Relaxed structures from a DFT study of CuP10 (P-1)

They can include metastable forms and reference structures, such as a clean host or a free molecule. Learned potentials proposed many of the starting structures, and made any amorphous part.

A crystal (CuP10), relaxed in rev-vdW-DF2:
{"group": "P-1", "cell": {"a": 7.157, "b": 11.457, "c": 11.767, "alpha": 68.84, "beta": 83.48, "gamma": 84.03}, "sites": [["Cu", "2i", 0.225, 0.8242, 0.2538], ["Cu", "2i", 0.229, 0.1186, 0.9663], ["P", "2i", 0.0531, 0.318, 0.4194], ["P", "2i", 0.0534, 0.547, 0.1907], ["P", "2i", 0.0622, 0.8284, 0.9603], ["P", "2i", 0.0683, 0.0992, 0.698], ["P", "2i", 0.164, 0.8931, 0.7603], ["P", "2i", 0.1686, 0.6272, 0.9978], ["P", "2i", 0.1741, 0.1237, 0.5042], ["P", "2i", 0.1859, 0.3526, 0.2312], ["P", "2i", 0.2243, 0.4373, 0.4802], ["P", "2i", 0.2379, 0.6112, 0.2958], ["P", "2i", 0.2487, 0.2059, 0.7559], ["P", "2i", 0.2496, 0.9052, 0.0449], ["P", "2i", 0.4782, 0.9035, 0.7651], ["P", "2i", 0.479, 0.4269, 0.7912], ["P", "2i", 0.4806, 0.6354, 0.0111], ["P", "2i", 0.4866, 0.1443, 0.5094], ["P", "2i", 0.4878, 0.1604, 0.0335], ["P", "2i", 0.4887, 0.6508, 0.5558], ["P", "2i", 0.492, 0.8877, 0.294], ["P", "2i", 0.4998, 0.6292, 0.7502]]}
